Relaxed surfaces of Rh2Pd2Be3 (I4mm)

Miller indices refer to the conventional cell with roughly a = 2.7 Å, c = 20.4 Å. A slab's termination, or an adsorbate's site, needn't be the most stable one. Unless it was free, the lattice is the bulk crystal's, which may come from another functional.

A (001) slab (3 Be, 2 Pd and 2 Rh atoms), relaxed in RPBE with the first 4 atoms held:
7
Lattice="2.8127 0 0 0 2.8127 0 0 0 22.7497" pbc="T T F"
Rh 0 0 5.957
Be 1.406 1.406 7.189
Pd 0 0 8.721
Be 1.406 1.406 10.234
Rh 0 0 11.513
Be 1.406 1.406 12.864
Pd 0 0 14.268

A (001) slab with N added as an adsorbate (12 Be, 1 N, 8 Pd and 8 Rh atoms), relaxed in RPBE with the first 16 atoms held:
29
Lattice="5.6255 0 0 0 5.6255 0 0 0 22.7497" pbc="T T F"
Pd 0 0 5.971
Pd 2.813 0 5.971
Pd 0 2.813 5.971
Pd 2.813 2.813 5.971
Be 1.406 1.406 7.374
Be 4.219 1.406 7.374
Be 1.406 4.219 7.374
Be 4.219 4.219 7.374
Rh 0 0 8.726
Rh 2.813 0 8.726
Rh 0 2.813 8.726
Rh 2.813 2.813 8.726
Be 1.406 1.406 10.016
Be 4.219 1.406 10.016
Be 1.406 4.219 10.016
Be 4.219 4.219 10.016
Pd 0 0 11.524
Pd 2.812 0 11.524
Pd 0 2.812 11.524
Pd 2.812 2.812 11.524
Be 1.406 1.406 12.971
Be 4.219 4.219 12.996
Be 4.219 1.406 13.069
Be 1.406 4.219 13.069
Rh 0 0 14.319
Rh 2.812 2.812 14.319
Rh 5.625 2.813 14.319
Rh 2.813 5.625 14.319
N 4.219 4.219 14.894

A (001) slab with O added as an adsorbate (12 Be, 1 O, 8 Pd and 8 Rh atoms), relaxed in RPBE with the first 16 atoms held:
29
Lattice="5.6255 0 0 0 5.6255 0 0 0 22.7497" pbc="T T F"
Pd 0 0 5.971
Pd 2.813 0 5.971
Pd 0 2.813 5.971
Pd 2.813 2.813 5.971
Be 1.406 1.406 7.374
Be 4.219 1.406 7.374
Be 1.406 4.219 7.374
Be 4.219 4.219 7.374
Rh 0 0 8.726
Rh 2.813 0 8.726
Rh 0 2.813 8.726
Rh 2.813 2.813 8.726
Be 1.406 1.406 10.016
Be 4.219 1.406 10.016
Be 1.406 4.219 10.016
Be 4.219 4.219 10.016
Pd 2.818 2.818 11.521
Pd 5.62 2.818 11.521
Pd 2.818 5.62 11.521
Pd 5.62 5.62 11.521
Be 1.406 1.406 12.978
Be 4.219 1.406 13.064
Be 1.406 4.219 13.064
Be 4.219 4.219 13.089
Rh 0.028 0.028 14.307
Rh 2.785 0.027 14.307
Rh 0.027 2.785 14.307
Rh 2.785 2.785 14.307
O 4.219 4.219 15.019

A (001) slab with O added as an adsorbate (12 Be, 1 O, 8 Pd and 8 Rh atoms), relaxed in RPBE with the first 16 atoms held:
29
Lattice="5.6255 0 0 0 5.6255 0 0 0 22.7497" pbc="T T F"
Pd 0 0 5.971
Pd 2.813 0 5.971
Pd 0 2.813 5.971
Pd 2.813 2.813 5.971
Be 1.406 1.406 7.374
Be 4.219 1.406 7.374
Be 1.406 4.219 7.374
Be 4.219 4.219 7.374
Rh 0 0 8.726
Rh 2.813 0 8.726
Rh 0 2.813 8.726
Rh 2.813 2.813 8.726
Be 1.406 1.406 10.016
Be 4.219 1.406 10.016
Be 1.406 4.219 10.016
Be 4.219 4.219 10.016
Pd 2.813 0.001 11.502
Pd 2.813 2.812 11.502
Pd 0 0.017 11.553
Pd 0 2.796 11.553
Be 1.428 4.219 13.002
Be 4.197 4.219 13.002
Be 1.456 1.406 13.062
Be 4.17 1.406 13.062
Rh 2.813 2.818 14.265
Rh 2.813 5.62 14.265
Rh 0 0 14.361
Rh 0 2.813 14.361
O 0 4.219 15.686
